Relaxed crystal structures

TiNi2Cu (I4/mmm), relaxed in r2SCAN:
{"group": "I4/mmm", "cell": {"a": 3.657, "c": 7.039}, "sites": [["Ti", "2a", 0, 0, 0], ["Cu", "2b", 0, 0, 0.5], ["Ni", "4d", 0, 0.5, 0.25]]}

ScNi3Cu2 (R3m), relaxed in r2SCAN:
{"group": "R3m", "cell": {"a": 4.726, "c": 11.58}, "sites": [["Sc", "3a", 0, 0, 0], ["Cu", "3a", 0, 0, 0.2475], ["Cu", "3a", 0, 0, 0.6229], ["Ni", "9b", 0.4991, 0.5009, 0.1238]]}

LuNi3Cu2 (R3m), relaxed in r2SCAN:
{"group": "R3m", "cell": {"a": 4.79, "c": 11.736}, "sites": [["Lu", "3a", 0, 0, 0], ["Cu", "3a", 0, 0, 0.2478], ["Cu", "3a", 0, 0, 0.623], ["Ni", "9b", 0.4988, 0.5012, 0.1243]]}

MgNi3Cu2 (R3m), relaxed in r2SCAN:
{"group": "R3m", "cell": {"a": 4.682, "c": 11.58}, "sites": [["Mg", "3a", 0, 0, 0], ["Cu", "3a", 0, 0, 0.2464], ["Cu", "3a", 0, 0, 0.6244], ["Ni", "9b", 0.4997, 0.5003, 0.1248]]}

ScNi3Cu2 (P63mc), relaxed in r2SCAN:
{"group": "P6_3mc", "cell": {"a": 4.742, "c": 7.677}, "sites": [["Sc", "2b", "1/3", "2/3", 0.063], ["Cu", "2b", "1/3", "2/3", 0.4367], ["Cu", "2a", 0, 0, -0.0109], ["Ni", "6c", 0.8297, 0.1703, 0.2421]]}

ScNi3Cu2 (Cmmm), relaxed in r2SCAN:
{"group": "Cmmm", "cell": {"a": 4.744, "b": 8.179, "c": 3.983}, "sites": [["Sc", "2a", 0, 0, 0], ["Ni", "4i", 0, 0.3402, 0], ["Ni", "2c", 0.5, 0, 0.5], ["Cu", "4f", 0.25, 0.25, 0.5]]}

ScNi3Cu2 (P213), relaxed in r2SCAN:
{"group": "P2_13", "cell": {"a": 6.687}, "sites": [["Sc", "4a", -0.0015, -0.0015, -0.0015], ["Cu", "4a", 0.2516, 0.2516, 0.2516], ["Cu", "4a", 0.6242, 0.6242, 0.6242], ["Ni", "12b", 0.6211, 0.3728, 0.3753]]}
